Relaxed surfaces of Cd8Te7Se (F-43m)

Miller indices refer to the conventional cell with roughly a = 13.2 Å. A slab's termination, or an adsorbate's site, needn't be the most stable one. Unless it was free, the lattice is the bulk crystal's, which may come from another functional.

A (110) slab (24 Cd, 3 Se and 21 Te atoms), relaxed in r2SCAN+rVV10 with the first 16 atoms held:
48
Lattice="9.1439 0 0 0 12.9314 0 0 0 25.8993" pbc="T T F"
Te 2.275 3.233 11.841
Te 6.868 3.233 11.841
Cd 0 11.31 11.844
Cd 4.572 11.378 11.762
Cd 4.572 4.844 11.859
Cd 0 4.912 11.941
Te 2.296 9.699 11.862
Te 6.847 9.699 11.862
Te 0 0 14.137
Cd 2.294 1.622 14.137
Cd 6.85 1.622 14.137
Se 0 6.466 14.137
Te 4.572 6.481 14.137
Cd 2.197 8.019 14.137
Cd 6.947 8.019 14.137
Te 4.572 12.917 14.137
Te 2.3 3.027 7.043
Te 6.844 3.027 7.043
Te 2.342 9.67 7.059
Te 6.801 9.67 7.059
Cd 4.572 4.378 7.841
Cd 0 10.888 7.84
Cd 0 4.315 7.899
Cd 4.572 11.036 7.974
Cd 2.284 8.192 9.44
Cd 6.86 8.192 9.44
Cd 2.372 1.638 9.474
Cd 6.772 1.638 9.474
Te 0 0.074 9.612
Te 0 6.512 9.606
Te 4.572 6.519 9.583
Se 4.572 0.087 9.667
Te 2.277 3.31 16.385
Te 6.867 3.31 16.385
Cd 0 5.013 16.417
Te 2.269 9.721 16.395
Te 6.875 9.721 16.395
Cd 4.572 4.956 16.545
Cd 0 11.412 16.547
Cd 4.572 11.368 16.522
Cd 2.337 1.124 18.099
Cd 6.807 1.124 18.099
Cd 2.292 7.617 18.186
Cd 6.852 7.617 18.186
Se 4.572 12.855 18.689
Te 0 6.276 18.924
Te 4.572 6.305 19.009
Te 0 12.825 18.963

A (110) slab (24 Cd, 3 Se and 21 Te atoms), relaxed in r2SCAN+rVV10:
48
Lattice="9.1439 0 0 0 12.9314 0 0 0 28.1168" pbc="T T F"
Te 2.361 9.69 7.005
Te 6.783 9.69 7.005
Cd 0 10.745 7.808
Cd 4.572 10.947 7.998
Te 4.572 6.321 9.13
Te 0 6.363 9.209
Cd 2.305 7.946 9.284
Cd 6.839 7.946 9.284
Te 0 0.124 9.426
Se 4.572 0.052 9.686
Cd 2.366 1.372 10.176
Cd 6.778 1.372 10.176
Cd 4.572 5.22 11.628
Cd 0 5.294 11.725
Te 2.266 9.685 11.657
Te 6.877 9.685 11.657
Cd 0 11.334 11.78
Te 2.279 3.505 11.851
Te 6.865 3.505 11.851
Cd 4.572 11.263 11.864
Te 0 0.087 14.058
Te 4.572 0.105 14.058
Cd 2.278 1.775 14.058
Cd 6.865 1.775 14.058
Se 0 6.616 14.058
Te 4.572 6.647 14.058
Cd 2.181 8.187 14.058
Cd 6.963 8.187 14.058
Te 2.279 3.505 16.266
Te 6.865 3.505 16.266
Cd 0 11.334 16.337
Cd 4.572 11.263 16.253
Cd 0 5.294 16.391
Cd 4.572 5.22 16.489
Te 2.266 9.685 16.46
Te 6.877 9.685 16.46
Cd 2.366 1.372 17.941
Cd 6.778 1.372 17.941
Se 4.572 0.052 18.431
Te 0 0.124 18.691
Cd 2.305 7.946 18.832
Cd 6.839 7.946 18.832
Te 0 6.363 18.907
Te 4.572 6.321 18.987
Cd 4.572 10.947 20.119
Cd 0 10.745 20.309
Te 2.361 9.69 21.112
Te 6.783 9.69 21.112

A (100) slab (16 Cd, 2 Se and 14 Te atoms), relaxed in r2SCAN+rVV10 with the first 12 atoms held:
32
Lattice="9.1439 0 0 0 9.1439 0 0 0 27.38" pbc="T T F"
Te 2.296 2.275 12.045
Te 6.847 2.275 12.045
Te 2.296 6.868 12.045
Te 6.847 6.868 12.045
Cd 2.197 0 13.724
Cd 6.947 0 13.724
Cd 2.278 4.572 13.656
Cd 6.866 4.572 13.656
Se 0 0 15.278
Te 4.572 0 15.263
Te 0 4.572 15.292
Te 4.572 4.572 15.278
Cd 2.261 0 8.607
Te 4.892 0 8.662
Te 8.778 0 8.692
Te 0.298 4.572 8.671
Cd 6.811 4.572 8.758
Se 4.351 4.572 8.932
Cd 0.002 2.291 10.383
Cd 4.567 2.293 10.366
Cd 0.002 6.853 10.383
Cd 4.567 6.851 10.366
Cd 0.001 2.181 16.843
Cd 0.001 6.963 16.843
Cd 4.571 2.278 16.935
Cd 4.571 6.865 16.935
Te 2.259 1.934 18.584
Te 6.891 2.621 18.576
Cd 2.202 4.572 18.582
Te 6.891 6.523 18.576
Te 2.259 7.21 18.584
Cd 6.845 0 18.701

A (331) slab (32 Cd, 4 Se and 28 Te atoms), relaxed in r2SCAN+rVV10 with the first 25 atoms held:
64
Lattice="9.1439 0 0 4.5719 19.9287 0 0 0 25.1456" pbc="T T F"
Cd 9.144 18.962 10.23
Te 4.572 7.342 10.529
Te 9.144 7.328 10.532
Te 6.868 17.304 10.519
Te 11.419 17.304 10.519
Cd 4.572 12.628 11.54
Cd 9.144 12.58 11.635
Cd 2.375 2.561 11.656
Cd 6.769 2.561 11.656
Se 4.572 1.049 12.012
Te 9.144 1.063 12.009
Te 6.847 11.016 12.022
Te 11.44 11.016 12.022
Cd 4.572 6.29 13.133
Cd 6.85 16.263 13.123
Cd 11.437 16.263 13.123
Cd 9.144 6.375 13.197
Te 2.275 4.718 13.485
Te 6.868 4.718 13.485
Te 4.572 14.67 13.499
Te 9.144 14.684 13.495
Cd 4.572 0.041 14.506
Cd 6.947 9.903 14.622
Cd 11.34 9.903 14.622
Cd 4.572 19.922 14.602
Te 2.351 9.644 7.315
Te 6.793 9.644 7.315
Te 4.572 19.425 7.279
Te 9.144 19.417 7.397
Cd 2.28 0.918 7.76
Cd 6.864 0.918 7.76
Cd 9.144 10.943 7.782
Cd 4.572 11.151 7.889
Te 2.301 3.473 8.848
Te 6.843 3.473 8.848
Te 9.144 13.519 8.823
Se 4.572 13.554 8.944
Cd 4.572 4.975 9.262
Cd 6.791 14.885 9.32
Cd 11.497 14.885 9.32
Cd 9.144 4.89 9.39
Cd 2.281 8.976 10.083
Cd 6.863 8.976 10.083
Cd 4.572 18.937 10.095
Se 9.144 8.406 14.807
Te 4.572 8.41 14.878
Te 6.874 18.356 14.908
Te 11.414 18.356 14.908
Cd 2.269 3.463 16.207
Cd 6.874 3.463 16.207
Cd 4.572 13.307 16.176
Cd 9.144 13.382 16.201
Te 4.572 1.927 16.516
Te 9.144 1.898 16.591
Te 6.884 11.806 16.607
Te 11.404 11.806 16.607
Cd 9.144 6.772 16.89
Cd 4.572 6.623 17.035
Cd 6.809 16.468 17
Cd 11.479 16.468 17
Se 4.572 15.452 17.763
Te 2.227 5.652 18.021
Te 6.916 5.652 18.021
Te 9.144 15.513 18.08

A (210) slab (32 Cd, 4 Se and 28 Te atoms), relaxed in r2SCAN+rVV10 with the first 20 atoms held:
64
Lattice="12.9314 0 0 -6.4657 14.4578 0 0 0 25.9728" pbc="T T F"
Se 0 5.783 11.541
Te 6.466 5.783 11.541
Te -3.233 12.999 11.534
Te 3.233 13.025 11.547
Cd -1.553 3.699 12.235
Cd 4.844 3.607 12.266
Cd 1.622 10.841 12.256
Cd 8.019 10.872 12.348
Te -0.015 1.446 12.986
Te 6.481 1.446 12.986
Te -3.233 8.681 12.973
Te 3.233 8.668 13
Cd 1.553 6.478 13.624
Cd 8.088 6.508 13.716
Cd -1.622 13.742 13.707
Cd 4.912 13.65 13.738
Te 9.699 4.324 14.426
Te 3.233 4.351 14.439
Te 0 11.566 14.432
Se 6.466 11.566 14.432
Te 6.378 4.426 6.898
Te 3.041 11.879 6.92
Cd 2.246 9.74 8.31
Cd 5.494 2.411 8.418
Te -2.945 7.086 8.424
Te 3.379 7.207 8.37
Te -6.169 14.307 8.364
Se 6.628 0.068 8.608
Cd 11.312 1.546 8.945
Cd 7.837 5.243 9.001
Cd 4.619 12.485 9.01
Cd 8.126 8.801 9.137
Cd -1.035 12.651 9.845
Cd 2.008 5.423 9.896
Te 3.193 2.89 10.076
Te 0.003 10.073 10.061
Te 9.531 3.073 10.167
Te 6.223 10.285 10.235
Cd 8.025 0.688 10.731
Cd 4.735 7.864 10.723
Cd 1.541 0.684 10.764
Cd -1.611 7.824 10.81
Cd 4.91 9.524 15.136
Cd 1.516 2.164 15.238
Cd 8.073 2.186 15.197
Cd -1.707 9.378 15.24
Te -0.284 6.922 15.742
Te -3.484 14.193 15.809
Te 9.843 0.128 15.974
Cd 5.462 4.939 16.042
Te 6.614 7.417 15.974
Cd 2.163 12.132 16.102
Cd 4.824 1.41 16.704
Cd 1.62 8.502 16.734
Cd -5.205 11.739 16.846
Cd -1.907 4.547 16.995
Se 6.624 2.999 17.322
Te 0.286 2.917 17.602
Te -2.996 10.166 17.552
Te 3.506 10.206 17.551
Cd 12.164 0.394 17.776
Cd 8.958 7.618 17.795
Te 6.162 12.492 18.93
Te 9.311 5.257 18.967
